Relaxed surfaces of InN (P63mc)

Miller indices refer to the conventional cell with roughly a = 3.5 Å, c = 5.7 Å. A slab's termination, or an adsorbate's site, needn't be the most stable one. Unless it was free, the lattice is the bulk crystal's, which may come from another functional.

A (10-10) slab (6 In and 6 N atoms), relaxed in r2SCAN:
12
Lattice="3.5475 0 0 0 5.7221 0 0 0 21.5086" pbc="T T F"
N 1.774 2.163 7.175
In 1.774 0.14 7.455
In 0 2.826 8.088
N 0 4.981 8.204
N 0 2.141 10.225
In 0 5.7 10.318
In 1.774 2.839 11.19
N 1.774 5.002 11.284
N 1.774 2.12 13.305
In 1.774 5.687 13.421
In 0 3.002 14.053
N 0 5.024 14.334

A (10-10) slab with H2O added as an adsorbate (2 H, 12 In, 12 N and 1 O atoms), relaxed in r2SCAN with the first 12 atoms held:
27
Lattice="3.5475 5.7221 0 -3.5475 5.7221 0 0 0 21.5086" pbc="T T F"
N -1.774 7.885 5.925
N 1.774 7.885 5.925
In -1.774 5.863 6.205
In 1.774 5.863 6.205
In 0 2.826 6.838
In 0 8.548 6.838
N 0 4.981 6.954
N 0 10.703 6.954
N 0 2.141 8.975
N 0 7.863 8.975
In 0 5.7 9.068
In 0 11.422 9.068
N -1.766 4.993 10.039
N 1.766 4.991 10.039
In -1.762 8.544 9.967
In 1.762 8.546 9.963
N 1.742 7.84 12.041
In -1.838 5.68 12.132
In 1.838 5.68 12.133
N -1.74 7.841 12.057
In -0.005 2.825 12.813
N -0.001 4.929 13.02
In 0.009 8.622 13.128
N 0 10.714 13.104
H 0.001 5.332 13.963
O 0.102 7.365 14.748
H -0.053 7.783 15.599

A (10-10) slab with H2O added as an adsorbate (2 H, 12 In, 12 N and 1 O atoms), relaxed in r2SCAN with the first 12 atoms held:
27
Lattice="3.5475 5.7221 0 -3.5475 5.7221 0 0 0 21.5086" pbc="T T F"
N -1.774 7.885 5.925
N 1.774 7.885 5.925
In -1.774 5.863 6.205
In 1.774 5.863 6.205
In 0 2.826 6.838
In 0 8.548 6.838
N 0 4.981 6.954
N 0 10.703 6.954
N 0 2.141 8.975
N 0 7.863 8.975
In 0 5.7 9.068
In 0 11.422 9.068
N -1.773 4.996 10.032
N 1.773 4.996 10.032
In -1.768 8.551 9.956
In 1.768 8.551 9.956
In -1.796 5.685 12.144
In 1.796 5.685 12.144
N -1.767 7.852 12.066
N 1.767 7.852 12.066
In 0 3.013 12.786
In 0 8.697 12.935
N 0 5.045 13.104
N 0 10.756 13.119
H -0.735 6.73 14.718
H 0.735 6.73 14.718
O 0 7.349 14.866
